Relaxed crystal structures

NbBi (I-4), relaxed in r2SCAN:
{"group": "I-4", "cell": {"a": 4.893, "c": 35.189}, "sites": [["Nb", "8g", 0.2501, 0.2499, 0.0224], ["Nb", "8g", 0.2504, 0.75, 0.0645], ["Bi", "8g", 0.2496, 0.2506, 0.1135], ["Bi", "8g", 0.306, 0.2437, 0.2059]]}

Ti2PdPb (P4/nmm), relaxed in r2SCAN:
{"group": "P4/nmm", "origin": 2, "cell": {"a": 3.063, "c": 17.222}, "sites": [["Ti", "2c", 0.25, 0.25, 0.0516], ["Ti", "2c", 0.25, 0.25, 0.2475], ["Pd", "2c", 0.25, 0.25, 0.855], ["Pb", "2c", 0.25, 0.25, 0.6135]]}

LiNbCu2 (I-4), relaxed in r2SCAN:
{"group": "I-4", "cell": {"a": 4.462, "c": 23.254}, "sites": [["Nb", "8g", 0.2869, 0.2241, 0.0377], ["Cu", "8g", 0.8187, 0.2613, 0.1053], ["Cu", "8g", 0.3254, 0.2555, 0.1528], ["Li", "8g", 0.7901, 0.2312, 0.2123]]}

MgZr (P4/nmm), relaxed in r2SCAN:
{"group": "P4/nmm", "origin": 2, "cell": {"a": 3.205, "c": 17.73}, "sites": [["Mg", "2c", 0.25, 0.25, 0.0599], ["Mg", "2c", 0.25, 0.25, 0.8192], ["Zr", "2c", 0.25, 0.25, 0.3099], ["Zr", "2c", 0.25, 0.25, 0.5633]]}

MgZr (Pbcm), relaxed in r2SCAN:
{"group": "Pbcm", "cell": {"a": 13.186, "b": 5.498, "c": 5.1}, "sites": [["Zr", "4d", 0.0622, 0.0816, 0.25], ["Zr", "4d", 0.1824, 0.5689, 0.25], ["Mg", "4d", 0.3127, 0.0767, 0.25], ["Mg", "4d", 0.4323, 0.5782, 0.25]]}

Li2SbAs (I-4), relaxed in r2SCAN:
{"group": "I-4", "cell": {"a": 6.088, "c": 19.362}, "sites": [["Li", "8g", 0.828, 0.2251, 0.0547], ["Li", "8g", 0.6232, 0.219, 0.1868], ["As", "8g", 0.399, 0.1772, 0.0689], ["Sb", "8g", 0.1142, 0.2055, 0.176]]}

WGa (P4/nmm), relaxed in r2SCAN:
{"group": "P4/nmm", "origin": 2, "cell": {"a": 3.28, "c": 11.55}, "sites": [["W", "2c", 0.25, 0.25, 0.0677], ["W", "2c", 0.25, 0.25, 0.8018], ["Ga", "2c", 0.25, 0.25, 0.3094], ["Ga", "2c", 0.25, 0.25, 0.5598]]}

Ti2PbBi (C2), relaxed in r2SCAN:
{"group": "C2", "cell": {"a": 9.665, "b": 16.72, "c": 6.679, "beta": 132.3}, "sites": [["Ti", "4c", 0.0006, 0, 0.2473], ["Ti", "4c", 0.0006, 0.5009, 0.748], ["Ti", "4c", 0.2487, 0.0855, 0.2502], ["Ti", "4c", 0.25, 0.0841, 0.7511], ["Pb", "4c", 0.0004, 0.1932, 0.7487], ["Pb", "4c", 0.2476, 0.389, 0.7474], ["Bi", "4c", 0.0002, 0.6871, 0.7508], ["Bi", "4c", 0.2487, 0.401, 0.2484]]}

LiHfCu2 (I-42m), relaxed in PBEsol:
{"group": "I-42m", "cell": {"a": 4.453, "c": 23.925}, "sites": [["Li", "8i", 0.2187, 0.2187, 0.2159], ["Hf", "8i", 0.2477, 0.2477, 0.4571], ["Cu", "8i", 0.2076, 0.2076, 0.3407], ["Cu", "8i", 0.2188, 0.2188, 0.1124]]}

NaHfAu2 (P4/nmm), relaxed in r2SCAN:
{"group": "P4/nmm", "origin": 2, "cell": {"a": 3.503, "c": 13.908}, "sites": [["Na", "2c", 0.25, 0.25, 0.1006], ["Hf", "2c", 0.25, 0.25, 0.5668], ["Au", "2c", 0.25, 0.25, 0.3307], ["Au", "2c", 0.25, 0.25, 0.7773]]}
